Relaxed point defects in CdGeAs2 (I-42d)

Each is one defect in a periodic cell, named by the atoms that it adds and removes. Nearby atoms may have rearranged, and its site needn't be the most stable one. Unless it was free, the lattice is the bulk crystal's, which may come from another functional.

One interstitial Ge atom (As24Cd12Ge13, charge +1, atomic moments summing to 0.6 μB), relaxed in r2SCAN+rVV10:
49
Lattice="2.9787 -8.936 -5.6172 2.9787 8.936 -5.6172 8.936 -2.9787 5.6172" pbc="T T T"
Cd 6.145 -2.895 -8.258
As 4.568 1.22 -7.15
As 4.355 -4.733 -7.004
As 7.567 -1.258 -6.929
Ge 5.973 -5.975 -5.647
Cd 2.978 -2.974 -5.596
Ge 11.863 -0.088 -5.569
Ge 5.983 0.001 -5.607
Cd 8.964 -3.003 -5.528
Cd 3.092 8.744 -5.484
As 4.567 4.473 -4.334
As 4.639 -7.438 -4.217
As 13.15 -4.587 -4.246
As 7.272 -4.49 -4.204
As 4.647 -1.489 -4.225
As 7.282 1.528 -4.232
As 10.552 -1.501 -4.097
Cd 2.994 -5.905 -2.865
Ge 5.882 3 -2.911
Ge 5.988 -8.916 -2.843
Cd 8.956 -5.956 -2.812
Ge 11.896 -3.057 -2.813
Ge 5.956 -2.987 -2.814
Cd 3.01 0.039 -2.842
Cd 8.864 0.018 -2.761
As 7.296 4.501 -1.659
As 1.521 -1.666 -1.495
As 7.512 -7.662 -1.428
As 4.489 -4.326 -1.416
As 10.419 -4.318 -1.378
As 7.424 -1.673 -1.382
As 4.499 1.668 -1.422
As 10.364 1.724 -1.423
As 10.3 -10.568 -1.151
Cd 12.011 -0.17 -0.205
Ge 8.679 3.144 -0.243
Cd 6.006 -5.992 -0.052
Ge 2.993 -2.97 -0.077
Ge 8.937 -2.977 -0.014
Cd 6.043 0.084 -0.001
As 4.278 -1.404 1.288
As 10.233 -7.471 1.365
As 7.612 -4.472 1.372
As 10.202 -1.461 1.441
As 7.709 1.516 1.448
Ge 10.364 1.517 1.434
Cd 5.95 -2.886 2.622
Ge 8.933 -5.97 2.753
Ge 8.674 -0.257 3.01

Cd in place of one As atom (As23Cd13Ge12, charge +1), relaxed in r2SCAN+rVV10:
48
Lattice="2.9787 -8.936 -5.6172 2.9787 8.936 -5.6172 8.936 -2.9787 5.6172" pbc="T T T"
Cd 6.076 -2.844 -8.547
Ge 8.82 -0.193 -8.204
Cd 5.738 3.094 -8.245
As 4.46 -4.436 -7.236
As 4.512 1.205 -6.992
As 7.468 -1.543 -6.771
Ge 5.814 -5.799 -5.813
Ge 11.917 0.002 -5.561
Cd 3.027 2.946 -5.625
Ge 5.992 -0.073 -5.538
Cd 9.066 -3.158 -5.448
Cd 4.743 -7.495 -4.232
As 7.191 -4.538 -4.22
As 13.202 -4.46 -4.233
As 4.586 -1.475 -4.157
As 7.307 1.492 -4.213
As 4.663 4.463 -4.241
As 10.6 -1.476 -4.15
Cd 8.882 -5.999 -2.836
Ge 5.959 -2.977 -2.838
Ge 11.891 -3.002 -2.802
Cd 8.912 0.01 -2.765
Cd 2.993 0.099 -2.797
Ge 5.989 2.997 -2.828
As 10.449 -10.139 -1.434
As 7.459 -7.723 -1.424
As 4.525 -4.33 -1.408
As 10.358 -4.302 -1.436
As 1.574 -1.626 -1.383
As 7.386 -1.632 -1.377
As 10.494 1.644 -1.419
As 4.446 1.77 -1.408
As 7.52 4.308 -1.44
Cd 11.698 5.849 -0.219
Cd 11.946 -5.891 -0.071
Cd 6.029 -6.024 -0.024
Ge 3.03 -2.999 0.016
Ge 8.914 -2.951 -0.021
Cd 5.856 0.038 -0.009
Ge 8.965 2.944 -0.049
As 7.576 1.51 1.331
As 10.298 -7.386 1.353
As 7.626 -4.463 1.39
As 10.25 -1.468 1.383
As 4.266 -1.462 1.464
Ge 8.946 0.089 2.726
Ge 8.977 -5.911 2.819
Cd 6.016 -2.939 2.791

Cd in place of one As atom (As23Cd13Ge12, charge -1), relaxed in r2SCAN+rVV10:
48
Lattice="2.9787 -8.936 -5.6172 2.9787 8.936 -5.6172 8.936 -2.9787 5.6172" pbc="T T T"
Cd 6.074 -2.88 -8.552
Cd 5.719 2.834 -8.411
Ge 8.902 -0.043 -8.261
As 4.53 -4.513 -7.197
As 7.524 -1.485 -6.886
As 4.435 1.168 -6.906
Ge 5.943 -5.895 -5.777
Cd 3.059 -2.99 -5.654
Cd 14.722 -2.858 -5.581
Ge 6.021 -0.104 -5.574
Cd 2.996 2.974 -5.598
Cd 9.092 -3.063 -5.5
As 7.318 -4.51 -4.263
As 13.21 -4.494 -4.269
As 7.365 1.461 -4.273
As 4.696 4.451 -4.268
Cd 4.687 -7.458 -4.235
As 4.637 -1.51 -4.155
As 10.691 -1.495 -4.153
Ge 5.996 -3.057 -2.865
Ge 6.038 2.957 -2.895
Cd 8.87 -6.05 -2.811
Ge 11.915 -3.077 -2.785
Cd 2.985 0.015 -2.753
Cd 8.952 -0.034 -2.806
As 10.41 -10.213 -1.515
As 4.475 -4.43 -1.534
As 4.525 1.738 -1.476
As 7.509 4.309 -1.475
As 10.388 -4.375 -1.41
As 7.428 -1.695 -1.414
As 10.461 1.646 -1.427
As 7.522 -7.744 -1.327
As 1.463 -1.599 -1.306
Cd 6.041 -5.978 -0.069
Ge 3.025 -3.031 -0.075
Cd 5.916 -0.001 -0.057
Ge 8.931 2.948 -0.055
Ge 8.949 -2.985 -0.023
Ge 9.05 -8.939 0.057
As 4.219 -1.449 1.335
As 7.584 1.475 1.34
As 10.315 -7.373 1.444
As 7.613 -4.447 1.382
As 10.269 -1.493 1.398
Cd 5.922 -2.914 2.688
Ge 8.955 -5.897 2.823
Ge 8.956 0.053 2.75

Cd in place of one As atom (As23Cd13Ge12, charge -3), relaxed in r2SCAN+rVV10:
48
Lattice="2.9787 -8.936 -5.6172 2.9787 8.936 -5.6172 8.936 -2.9787 5.6172" pbc="T T T"
Cd 6.072 -2.938 -8.51
Ge 9.025 -0.23 -8.406
As 4.483 -4.489 -7.093
As 4.524 1.301 -7.033
As 7.496 -1.446 -6.906
Ge 5.904 -5.895 -5.686
Ge 5.966 -0.044 -5.606
Cd 8.982 -3.056 -5.481
Cd 14.288 -2.484 -5.399
Cd 4.882 -7.953 -4.622
As 7.379 1.466 -4.282
As 4.707 4.472 -4.285
As 7.268 -4.511 -4.169
As 13.208 -4.51 -4.22
As 4.603 -1.488 -4.163
As 10.653 -1.526 -4.201
Cd 3.072 -6.34 -3.273
Ge 6.076 2.98 -2.893
Cd 9.178 5.556 -2.943
Cd 8.929 -6.033 -2.768
Ge 5.943 -3.009 -2.802
Ge 11.924 -3.047 -2.757
Cd 9.004 0 -2.802
Cd 3.033 0.044 -2.65
As 10.233 -10.176 -1.735
As 4.239 -4.299 -1.616
As 10.507 1.735 -1.478
As 7.352 -7.671 -1.418
As 10.404 -4.318 -1.353
As 7.41 -1.626 -1.395
As 4.565 1.821 -1.426
As 7.499 4.306 -1.397
As 1.481 -1.074 -0.853
Cd 5.816 -5.864 -0.218
Ge 8.921 -8.914 -0.08
Cd 11.93 0.019 -0.063
Ge 8.914 -2.951 0.005
Ge 2.987 -2.817 0.007
Cd 5.832 -0.011 0.046
Ge 8.947 2.918 -0.038
Cd 11.834 -6.047 0.115
As 7.795 -4.721 1.211
As 10.316 -1.494 1.412
As 7.614 1.462 1.37
As 10.202 -7.6 1.469
As 4.509 -1.74 1.541
Ge 8.996 0.042 2.778
Ge 9.274 -5.814 2.926

Cd in place of one As atom (As23Cd13Ge12, charge -2, atomic moments summing to 0.5 μB), relaxed in r2SCAN+rVV10:
48
Lattice="2.9787 -8.936 -5.6172 2.9787 8.936 -5.6172 8.936 -2.9787 5.6172" pbc="T T T"
Cd 5.869 0.21 -11.028
Cd 6.06 -2.89 -8.583
Cd 5.733 2.725 -8.551
Ge 8.932 -0.124 -8.373
As 4.512 -4.491 -7.2
As 7.501 -1.466 -6.931
As 4.406 1.193 -6.908
Ge 5.96 -5.833 -5.779
Cd 3.033 -2.986 -5.627
Ge 6.002 -0.088 -5.596
Cd 2.976 2.99 -5.589
Cd 9.104 -2.989 -5.534
As 7.361 -4.455 -4.286
As 13.195 -4.472 -4.275
As 7.371 1.459 -4.289
As 4.708 4.457 -4.285
Cd 4.822 -7.361 -4.176
As 4.637 -1.499 -4.15
As 10.695 -1.47 -4.148
Ge 5.98 -3.074 -2.861
Ge 6.044 2.954 -2.902
Cd 8.848 -6.053 -2.818
Ge 11.895 -3.076 -2.776
Cd 8.937 -0.035 -2.793
Cd 2.969 0.008 -2.718
As 4.407 -4.462 -1.599
As 10.461 -10.243 -1.46
As 4.515 1.759 -1.473
As 7.501 4.303 -1.459
As 7.475 -7.77 -1.38
As 10.363 -4.376 -1.407
As 7.395 -1.685 -1.406
As 10.447 1.658 -1.421
As 1.43 -1.546 -1.235
Cd 5.999 -5.984 -0.156
Ge 3.053 -3.006 -0.089
Ge 9.037 -8.917 0.025
Ge 8.925 -2.981 -0.022
Cd 5.85 -0.01 -0.015
Ge 8.914 2.943 -0.035
As 7.618 -4.51 1.332
As 4.322 -1.584 1.414
As 10.26 -1.502 1.405
As 7.572 1.454 1.354
As 10.299 -7.391 1.453
Ge 8.977 -5.889 2.836
Cd 6.048 -3.004 2.757
Ge 8.945 0.035 2.767

Cd in place of one As atom (As23Cd13Ge12, charge -4, atomic moments summing to 0.5 μB), relaxed in r2SCAN+rVV10:
48
Lattice="2.9787 -8.936 -5.6172 2.9787 8.936 -5.6172 8.936 -2.9787 5.6172" pbc="T T T"
Cd 6.095 -2.911 -8.562
Ge 9.015 -0.21 -8.406
As 4.507 -4.475 -7.128
As 4.502 1.293 -7.005
As 7.479 -1.428 -6.902
Ge 5.945 -5.884 -5.728
Ge 5.93 -0.059 -5.575
Cd 3 3.017 -5.644
Cd 2.913 -3.103 -5.492
Cd 9.03 -3.023 -5.536
Cd 14.269 -2.342 -5.328
Cd 4.886 -7.869 -4.593
As 7.363 1.455 -4.272
As 4.743 4.497 -4.321
As 7.34 -4.505 -4.245
As 13.217 -4.457 -4.24
As 10.656 -1.509 -4.186
As 4.586 -1.524 -4.113
Cd 3.053 -6.311 -3.243
Ge 6.054 2.987 -2.905
Cd 8.931 -6.032 -2.779
Ge 5.955 -3.116 -2.828
Cd 8.969 -0.019 -2.772
Ge 11.909 -3.053 -2.744
Cd 2.956 0.008 -2.622
As 10.226 -10.179 -1.751
As 4.348 -4.486 -1.648
As 10.507 1.728 -1.475
As 4.566 1.779 -1.455
As 7.396 -7.697 -1.419
As 7.383 -1.687 -1.398
As 7.511 4.288 -1.414
As 10.403 -4.34 -1.335
As 1.375 -0.96 -0.768
Cd 5.909 -5.934 -0.186
Ge 2.961 -2.788 -0.157
Ge 8.957 -8.922 -0.075
Ge 8.898 -2.976 0.02
Ge 8.968 2.925 -0.034
Cd 5.835 -0.034 0.061
As 7.801 -4.72 1.28
As 10.307 -1.498 1.4
As 7.623 1.463 1.363
As 10.179 -7.573 1.504
As 4.426 -1.739 1.493
Cd 6.139 -3.334 2.622
Ge 8.998 0.036 2.778
Ge 9.306 -5.768 3.009

Cd in place of one Ge atom (As24Cd13Ge11, charge -2), relaxed in r2SCAN+rVV10:
48
Lattice="2.9787 -8.936 -5.6172 2.9787 8.936 -5.6172 8.936 -2.9787 5.6172" pbc="T T T"
Cd 5.93 -0.003 -11.153
Cd 6.005 -2.995 -8.489
Cd 5.891 2.984 -8.468
As 7.511 -1.354 -7.177
As 4.364 1.374 -7.123
As 4.481 -4.623 -7.035
Cd 8.844 -2.951 -5.672
Ge 5.961 -5.97 -5.636
Cd 2.997 -2.973 -5.592
Cd 5.948 -0.01 -5.642
Ge 11.861 0.005 -5.637
Cd 2.996 2.947 -5.629
Ge 5.985 5.913 -5.624
Cd 8.958 2.919 -5.505
As 10.479 -1.46 -4.268
As 4.662 -7.451 -4.201
As 7.258 -4.468 -4.214
As 4.676 4.419 -4.228
As 13.18 -4.443 -4.149
As 4.584 -1.581 -4.113
As 7.33 1.515 -4.089
Ge 6.016 -9.016 -2.888
Cd 8.933 -5.937 -2.808
Ge 5.88 -3.054 -2.781
Ge 11.828 -2.883 -2.846
Cd 2.978 -0.053 -2.772
Ge 6.049 3.013 -2.788
Ge 11.922 2.983 -2.784
Cd 8.976 0.062 -2.736
As 7.473 -1.721 -1.453
As 10.425 -10.251 -1.378
As 7.427 -7.617 -1.444
As 4.469 -4.418 -1.353
As 10.439 -4.293 -1.405
As 4.483 1.688 -1.442
As 1.475 -1.665 -1.332
As 10.459 1.693 -1.319
As 7.451 4.356 -1.335
Cd 6.028 0.016 -0.114
Ge 8.943 -2.991 0.001
Ge 8.938 3.016 0.016
As 4.398 -1.492 1.298
As 10.211 -7.419 1.358
As 7.629 -4.46 1.434
As 10.267 -1.5 1.426
As 7.612 1.493 1.398
Cd 5.955 -2.967 2.818
Ge 8.939 -0.001 2.81

Cd in place of one Ge atom (As24Cd13Ge11, charge -1, atomic moments summing to 0.6 μB), relaxed in r2SCAN+rVV10:
48
Lattice="2.9787 -8.936 -5.6172 2.9787 8.936 -5.6172 8.936 -2.9787 5.6172" pbc="T T T"
Cd 5.934 0.004 -11.17
Cd 5.969 -3.031 -8.515
As 7.471 -1.353 -7.228
As 4.398 1.381 -7.166
As 4.475 -4.626 -7.027
Cd 8.826 -2.92 -5.667
Ge 5.971 -5.965 -5.638
Cd 2.989 -2.983 -5.588
Cd 5.964 -0.004 -5.6
Ge 11.866 -0.002 -5.636
Cd 3.002 2.924 -5.61
Ge 5.987 5.917 -5.616
Cd 8.971 2.934 -5.521
As 10.483 -1.454 -4.259
As 4.667 -7.448 -4.221
As 7.262 -4.455 -4.22
As 13.19 -4.444 -4.17
As 4.689 4.405 -4.23
As 4.579 -1.584 -4.124
As 7.335 1.556 -4.094
Ge 6.017 -9 -2.894
Cd 2.949 -5.931 -2.883
Cd 8.926 -5.937 -2.813
Ge 5.889 -3.045 -2.774
Ge 11.829 -2.913 -2.842
Cd 2.978 -0.065 -2.766
Ge 11.918 2.977 -2.767
Cd 8.964 0.055 -2.741
Ge 6.039 3.018 -2.749
As 10.425 -10.253 -1.383
As 7.427 -7.615 -1.441
As 4.472 -4.407 -1.357
As 10.43 -4.3 -1.4
As 7.476 -1.719 -1.447
As 4.48 1.676 -1.436
As 1.475 -1.671 -1.326
As 10.445 1.678 -1.32
As 7.455 4.375 -1.325
Cd 6.025 0.01 -0.105
Ge 8.949 -2.989 0.015
Ge 8.923 3.008 0.034
As 4.397 -1.496 1.308
As 10.201 -7.418 1.362
As 7.632 -4.463 1.434
As 10.273 -1.505 1.439
As 7.602 1.485 1.406
Cd 5.962 -2.968 2.813
Ge 8.938 -0.001 2.815

Ge in place of one Cd atom (As24Cd11Ge13, charge +2), relaxed in r2SCAN+rVV10:
48
Lattice="2.9787 -8.936 -5.6172 2.9787 8.936 -5.6172 8.936 -2.9787 5.6172" pbc="T T T"
Cd 6.007 -2.97 -8.404
Ge 8.897 -0.075 -8.414
Cd 5.897 3.003 -8.414
As 4.458 -4.631 -7.048
As 4.482 1.329 -6.995
As 7.442 -1.357 -6.946
Ge 5.922 -5.989 -5.689
Cd 8.901 -3.065 -5.555
Ge 5.941 -0.008 -5.595
Ge 11.89 -0.027 -5.567
Cd 3.001 3.006 -5.623
Ge 5.945 5.987 -5.568
As 13.336 -4.409 -4.253
As 4.524 -7.505 -4.245
As 7.186 -4.546 -4.177
As 4.601 -1.497 -4.203
As 10.557 -1.513 -4.199
As 7.278 1.495 -4.224
As 4.634 4.475 -4.196
Cd 8.927 -5.951 -2.811
Ge 5.922 -2.978 -2.812
Ge 11.95 -2.924 -2.821
Cd 8.903 0.002 -2.816
Cd 2.993 0.053 -2.825
Ge 5.967 2.973 -2.819
Cd 8.932 5.903 -2.827
As 10.466 -4.313 -1.459
As 10.483 -10.345 -1.361
As 7.459 -7.654 -1.437
As 4.41 -4.265 -1.408
As 7.436 -1.666 -1.417
As 1.427 -1.557 -1.377
As 4.494 1.644 -1.396
As 10.437 1.64 -1.434
As 7.441 4.293 -1.388
Ge 8.969 -2.973 -0.071
Ge 8.98 2.975 -0.056
Cd 5.942 -5.968 -0.033
Cd 11.916 -5.957 -0.014
Cd 6.022 0.032 0.021
As 7.61 -4.443 1.328
As 10.245 -7.41 1.404
As 4.333 -1.464 1.418
As 10.285 -1.496 1.352
As 7.668 1.527 1.446
Ge 8.866 -5.923 2.775
Ge 8.998 -0.036 2.778
Ge 8.937 -2.981 5.613

Ge in place of one As atom (As47Cd24Ge25, charge -1), relaxed in r2SCAN+rVV10:
96
Lattice="-8.936 -8.936 -5.6172 8.936 -8.936 -5.6172 5.9574 -5.9574 11.2345" pbc="T T T"
Cd 0.029 -17.859 -11.205
Ge 1.596 -16.379 -9.833
Cd 0.018 -14.91 -8.452
As 1.513 -19.199 -7.013
As -4.467 -13.229 -7.023
As 1.475 -13.231 -7.027
Cd 2.982 -14.911 -5.652
Cd -2.98 -14.889 -5.612
Ge -5.946 -11.897 -5.615
Ge 0.013 -11.9 -5.615
Ge 5.948 -11.924 -5.617
Cd -3.01 -8.937 -5.619
Cd 2.986 -8.941 -5.612
As 4.647 -19.365 -4.224
As 1.321 -16.388 -4.226
As -1.314 -13.397 -4.219
As 4.618 -13.418 -4.227
As -4.641 -10.425 -4.188
As 1.313 -10.408 -4.196
As 7.276 -10.429 -4.235
As -1.336 -7.444 -4.219
As 4.648 -7.446 -4.218
Cd 2.984 -17.876 -2.817
Ge 0.006 -14.894 -2.821
Ge 5.949 -14.892 -2.815
Cd -2.976 -11.913 -2.811
Cd 2.978 -11.914 -2.815
Cd 8.943 -11.894 -2.807
Ge -5.999 -8.899 -2.84
Ge -0.009 -8.919 -2.8
Ge 5.975 -8.938 -2.814
Cd -3.009 -5.957 -2.808
Cd 2.986 -5.952 -2.818
As 4.466 -22.181 -1.412
As -1.481 -16.207 -1.404
As 4.474 -16.22 -1.4
As 1.493 -13.58 -1.41
As 7.454 -13.579 -1.423
As -1.481 -10.258 -1.394
As 4.473 -10.252 -1.415
As -4.464 -7.652 -1.414
As 1.495 -7.607 -1.407
As 7.441 -7.612 -1.396
As -1.494 -4.297 -1.414
Ge 2.995 -20.847 -0.002
Cd 5.968 -17.899 -0.009
Ge -2.969 -14.889 0.008
Ge 2.985 -14.891 -0.001
Ge 8.928 -14.897 0
Cd 0.008 -11.922 0.007
Cd 5.969 -11.915 -0.012
Ge -2.969 -8.925 0.003
Ge 2.983 -8.934 -0.008
Ge 8.94 -8.947 -0.016
Cd 0.002 -5.947 -0.004
As 4.297 -19.357 1.422
As 1.641 -16.362 1.403
As 7.611 -16.395 1.401
As -1.66 -13.394 1.42
As 4.314 -13.399 1.395
As 10.252 -13.414 1.405
As 1.671 -10.424 1.398
As 7.616 -10.423 1.399
As -1.648 -7.435 1.406
As 4.293 -7.443 1.409
As 1.66 -4.457 1.394
Ge 2.966 -17.859 2.798
Ge 8.941 -17.884 2.804
Cd 0.002 -14.876 2.84
Cd 5.955 -14.903 2.809
Cd 11.915 -14.901 2.807
Ge -2.98 -11.9 2.823
Ge 2.984 -11.921 2.805
Ge 8.936 -11.915 2.803
Cd 0.011 -8.927 2.8
Cd 5.964 -8.931 2.807
Ge 2.972 -5.947 2.808
As 4.459 -16.556 4.217
As 10.424 -16.559 4.211
As 1.489 -13.2 4.22
As 7.451 -13.242 4.208
As -1.458 -10.594 4.197
As 4.474 -10.594 4.202
As 10.43 -10.602 4.21
As 1.496 -7.274 4.218
As 4.477 -4.644 4.212
Ge 5.953 -11.924 5.606
Cd 2.986 -8.936 5.623
Cd 8.94 -8.941 5.621
Cd 2.983 -2.987 5.625
Ge -0.035 -11.943 5.651
As 1.32 -10.414 6.999
As 7.271 -10.436 7.009
As 4.647 -7.449 7.019
Ge 5.967 -8.942 8.422
As 7.437 -7.622 9.832
